Relaxed structures: Pnma LaAsTe(101) on F-43m SiC(100)

1 cell of LaAsTe(101) on 6 of SiC(100), with [010] along [001]; the film is strained by +4.0% and +0.2% in the plane and −1.2% along its normal. The learned potential PET-MAD placed the film on the substrate, for up to three pairs of terminations. DFT then relaxed up to 6 Å on each side of the interface, with the rest of the substrate held and the rest of the film rigid, and the same atoms of each slab alone.

The interface (16 As, 54 C, 16 La, 54 Si and 16 Te atoms), relaxed in r2SCAN+rVV10:
156
Lattice="3.0762 3.0762 0 -9.2285 9.2285 0 0 0 60.48" pbc="T T F"
C -1.539 3.111 7.891
C -4.616 6.187 7.891
C -7.692 9.264 7.891
Si -2.813 3.08 9.05
Si -0.267 3.081 9.048
Si -5.89 6.156 9.05
Si -3.343 6.157 9.048
Si -8.966 9.232 9.05
Si -6.419 9.233 9.048
C -0.004 1.541 10.099
C -3.08 4.617 10.099
C 0.003 4.617 10.099
C -6.156 7.693 10.099
C -3.073 7.693 10.099
C -6.149 10.769 10.099
Si 1.538 1.551 11.197
Si -1.538 4.627 11.197
Si 1.539 4.606 11.199
Si -4.614 7.704 11.197
Si -1.537 7.682 11.199
Si -4.614 10.758 11.199
C -1.54 3.078 12.272
C 1.538 3.078 12.277
C -4.616 6.154 12.272
C -1.538 6.154 12.277
C -7.692 9.23 12.272
C -4.614 9.23 12.277
Si 0 0 13.369
Si -3.076 3.077 13.369
Si -0.002 3.076 13.368
Si -6.152 6.153 13.369
Si -3.078 6.153 13.368
Si -6.154 9.229 13.368
C 0 1.538 14.447
C -3.076 4.614 14.447
C 0 4.614 14.447
C -6.152 7.69 14.447
C -3.076 7.69 14.447
C -6.152 10.767 14.447
Si -1.538 1.538 15.535
Si 1.538 1.538 15.535
Si -4.614 4.614 15.535
Si -1.538 4.614 15.535
Si -7.69 7.69 15.535
Si -4.614 7.69 15.535
C -1.538 3.076 16.623
C 1.538 3.076 16.623
C -4.614 6.152 16.623
C -1.538 6.152 16.623
C -7.69 9.229 16.623
C -4.614 9.229 16.623
Si 0 0 17.71
Si -3.076 3.076 17.71
Si 0 3.076 17.71
Si -6.152 6.152 17.71
Si -3.076 6.152 17.71
Si -6.152 9.229 17.71
C 0 1.538 18.798
C -3.076 4.614 18.798
C 0 4.614 18.798
C -6.152 7.69 18.798
C -3.076 7.69 18.798
C -6.152 10.767 18.798
Si -1.538 1.538 19.885
Si 1.538 1.538 19.885
Si -4.614 4.614 19.885
Si -1.538 4.614 19.885
Si -7.69 7.69 19.885
Si -4.614 7.69 19.885
C -1.538 3.076 20.973
C 1.538 3.076 20.973
C -4.614 6.152 20.973
C -1.538 6.152 20.973
C -7.69 9.229 20.973
C -4.614 9.229 20.973
Si 0.002 3.066 22.054
Si -3.089 6.141 22.069
Si -0.009 6.135 22.059
Si -6.148 6.164 22.07
Si -9.223 9.228 22.054
Si -6.142 9.244 22.065
C 0.013 1.529 23.132
C -0.007 4.594 23.141
C -3.121 4.589 23.152
C -6.132 7.716 23.163
C -3.1 7.692 23.155
C -6.14 10.784 23.155
Si 1.539 1.554 24.244
Si -1.571 4.556 24.208
Si 1.557 4.577 24.218
Si -7.66 7.749 24.236
Si -4.602 7.731 24.277
Si -1.596 7.651 24.256
C -1.532 3.015 25.278
C 1.56 3.076 25.327
C -1.634 6.069 25.305
C -4.662 6.144 25.357
C -7.644 9.265 25.351
C -4.582 9.33 25.36
Si -0.025 6.023 26.308
Si 0.009 3.077 26.407
Si -3.168 5.781 26.428
Si -9.188 9.192 26.441
Si -6.142 6.442 26.451
Si -6.112 9.547 26.467
C 0.184 1.528 27.502
C -3.211 4.313 27.498
C -5.876 7.986 27.61
Te -3.688 7.749 28.199
La -1.333 5.117 28.925
Te -1.236 1.681 29.105
As -6.98 7.888 29.386
La 1.643 1.694 30.114
As -3.545 3.961 31.234
As -5.879 8.85 31.356
As -0.901 4.407 31.773
La -5.972 6.009 32.01
Te -0.652 0.908 32.706
La -3.019 3.247 34.039
Te -3.229 6.533 34.074
Te -7.191 7.43 34.825
La -7.403 10.715 34.866
Te -0.411 3.736 35.971
As -4.353 4.56 36.773
La -4.593 7.873 36.787
As -0.19 0.357 37.247
As -6.822 10.218 37.859
La -2.432 2.693 38.322
As -2.666 6.012 38.335
Te -6.62 6.83 39.135
La -8.855 9.083 40.244
Te 0.163 3.141 40.279
Te -3.799 4.038 41.03
La -4.011 7.323 41.07
Te -6.248 9.573 42.175
As -0.961 1.168 42.978
La -1.201 4.481 42.991
As -6.026 6.194 43.452
As -3.43 6.826 44.064
As 0.726 2.62 44.539
La -8.268 8.529 44.526
Te -3.227 3.438 45.34
La -5.463 5.691 46.448
Te -5.674 8.977 46.483
Te -0.407 0.646 47.234
La -0.619 3.931 47.275
Te -2.87 6.177 48.405
As -6.772 7.004 49.26
La -7.05 10.357 49.305
As -2.681 2.914 49.532
As -0.059 3.426 50.231
La -4.898 5.139 50.733
As -5.154 8.44 50.754
Te -0.019 0.233 51.542
La -2.165 2.443 52.296
Te -2.291 5.628 52.783

The strained slab of Pnma LaAsTe(101) alone (16 As, 16 La and 16 Te atoms), relaxed in r2SCAN+rVV10:
48
Lattice="3.0762 3.0762 0 -9.2285 9.2285 0 0 0 38.4" pbc="T T F"
Te -1.341 1.356 7.084
La -1.444 4.535 7.483
Te -3.61 6.699 8.328
As -7.768 7.787 9.113
La 1.195 1.898 9.196
As -3.622 3.637 9.58
As -1.024 4.115 10.289
La -5.847 5.859 10.573
As -6.119 9.212 10.677
Te -0.81 0.828 11.502
La -3.056 3.067 12.584
Te -3.266 6.354 12.619
Te -7.228 7.251 13.37
La -7.44 10.536 13.411
Te -0.448 3.557 14.516
As -1.314 7.457 15.318
La -4.63 7.694 15.332
As 2.849 3.254 15.792
As -6.859 10.039 16.404
La -2.469 2.514 16.867
As -2.703 5.833 16.88
Te -3.58 9.727 17.68
Te 0.126 2.962 18.824
La -8.892 8.904 18.789
Te -3.836 3.859 19.575
La -4.048 7.144 19.615
Te -6.285 9.394 20.721
As 2.078 4.065 21.523
La -1.238 4.301 21.536
As -2.987 9.091 21.997
As -3.467 6.647 22.609
As 0.69 2.441 23.084
La -8.305 8.35 23.071
Te -0.188 6.335 23.885
La -5.5 5.512 24.993
Te -5.711 8.798 25.028
Te -0.444 0.467 25.779
La -0.656 3.752 25.82
Te -2.907 5.998 26.95
As -6.809 6.825 27.805
La -7.087 10.178 27.85
As -2.718 2.734 28.077
As -0.096 3.247 28.776
La -4.935 4.96 29.278
As -5.191 8.261 29.299
Te 3.02 3.13 30.087
La -2.202 2.264 30.841
Te -2.328 5.449 31.328

The interface (16 As, 54 C, 16 La, 54 Si and 16 Te atoms), relaxed in r2SCAN+rVV10:
156
Lattice="3.0762 3.0762 0 -9.2285 9.2285 0 0 0 60.48" pbc="T T F"
Si 1.528 1.548 7.66
Si -1.548 4.625 7.66
Si -4.624 7.701 7.66
C 1.538 2.413 9.303
C -1.538 3.746 9.3
C -1.538 5.489 9.303
C -4.614 6.822 9.3
C -4.614 8.565 9.303
C -7.69 9.898 9.3
Si 0 0.004 10.24
Si -3.076 3.081 10.24
Si -0.001 3.078 10.24
Si -6.152 6.157 10.24
Si -3.078 6.155 10.24
Si -6.154 9.231 10.24
C -0.082 1.541 11.346
C -3.158 4.617 11.346
C 0.082 4.617 11.344
C -6.234 7.693 11.346
C -2.994 7.693 11.344
C -6.071 10.769 11.344
Si 1.538 1.54 12.407
Si -1.539 4.617 12.407
Si -4.615 7.693 12.407
Si -1.538 1.54 12.477
Si -4.615 4.616 12.477
Si -7.691 7.692 12.477
C -1.538 3.093 13.526
C 1.538 3.063 13.527
C -1.538 6.139 13.527
C -4.615 6.169 13.526
C -7.691 9.245 13.526
C -4.615 9.216 13.527
Si 0 0 14.612
Si -3.076 3.076 14.612
Si 0 3.076 14.612
Si -6.152 6.152 14.612
Si -3.076 6.152 14.612
Si -6.152 9.229 14.612
C 0 1.538 15.7
C -3.076 4.614 15.7
C 0 4.614 15.7
C -6.152 7.69 15.7
C -3.076 7.69 15.7
C -6.152 10.767 15.7
Si -1.538 1.538 16.787
Si 1.538 1.538 16.787
Si -4.614 4.614 16.787
Si -1.538 4.614 16.787
Si -7.69 7.69 16.787
Si -4.614 7.69 16.787
C -1.538 3.076 17.875
C 1.538 3.076 17.875
C -4.614 6.152 17.875
C -1.538 6.152 17.875
C -7.69 9.229 17.875
C -4.614 9.229 17.875
Si 0 0 18.962
Si -3.076 3.076 18.962
Si 0 3.076 18.962
Si -6.152 6.152 18.962
Si -3.076 6.152 18.962
Si -6.152 9.229 18.962
C 0 1.538 20.05
C -3.076 4.614 20.05
C 0 4.614 20.05
C -6.152 7.69 20.05
C -3.076 7.69 20.05
C -6.152 10.767 20.05
Si -1.538 1.538 21.138
Si 1.538 1.538 21.138
Si -4.614 4.614 21.138
Si -1.538 4.614 21.138
Si -7.69 7.69 21.138
Si -4.614 7.69 21.138
C -1.541 3.07 22.229
C 1.517 3.079 22.238
C -1.539 6.142 22.215
C -4.596 6.161 22.211
C -7.687 9.227 22.237
C -4.615 9.236 22.222
Si 3.061 3.08 23.316
Si -3.064 6.143 23.305
Si -0.012 6.114 23.304
Si -6.131 6.173 23.277
Si -6.141 9.227 23.328
Si -0.024 3.077 23.352
C -3.007 7.746 24.343
C -0.028 1.516 24.43
C -3.105 4.552 24.36
C -6.106 7.667 24.413
C -6.171 10.781 24.408
C -0.051 4.63 24.461
Si 1.508 1.532 25.517
Si -4.592 4.612 25.515
Si -1.66 4.594 25.537
Si -4.469 7.691 25.466
Si -4.615 10.744 25.461
Si 1.51 4.629 25.55
C -3.926 6.142 26.466
C -2.218 6.17 26.462
C -4.505 9.235 26.526
C -1.641 3.078 26.618
C 1.49 3.052 26.624
C -7.676 9.228 26.61
Si -6.057 8.798 27.193
Si -0.096 3.297 27.415
Si -3.051 6.452 28.076
La -6.265 11.574 28.585
Te -6.247 7.9 29.42
Te 0.381 4.107 29.746
As -3.337 5.051 30.469
La -3.54 8.215 30.87
As 0.703 0.962 31.133
As -6.009 10.7 31.726
La -1.57 3.033 32.146
As -1.787 6.196 32.134
Te -5.715 7.272 33.11
La -7.977 9.497 34.124
Te 1.041 3.554 34.159
Te -2.921 4.452 34.91
La -3.133 7.737 34.951
Te -5.37 9.987 36.056
As -0.083 1.581 36.858
La -0.323 4.894 36.872
As -5.148 6.607 37.332
As -2.552 7.24 37.944
As 1.605 3.034 38.42
La -7.39 8.943 38.407
Te -2.349 3.852 39.22
La -4.585 6.105 40.329
Te -4.796 9.391 40.364
Te 0.471 1.059 41.115
La 0.259 4.345 41.155
Te -1.978 6.595 42.261
As -5.92 7.418 43.063
La -6.159 10.731 43.076
As -1.756 3.215 43.537
As 0.841 3.848 44.148
La -3.998 5.551 44.611
As -4.232 8.87 44.624
Te -8.186 9.688 45.425
La -1.193 2.713 46.533
Te -1.404 5.999 46.568
Te -5.365 6.896 47.319
La -5.577 10.181 47.36
Te 1.4 3.199 48.49
As -2.502 4.025 49.345
La -2.78 7.378 49.39
As -7.639 9.164 49.617
As -5.018 9.676 50.316
La -0.628 2.16 50.818
As -0.884 5.461 50.839
Te -4.977 6.483 51.627
La -7.123 8.694 52.381
Te 1.979 2.65 52.867
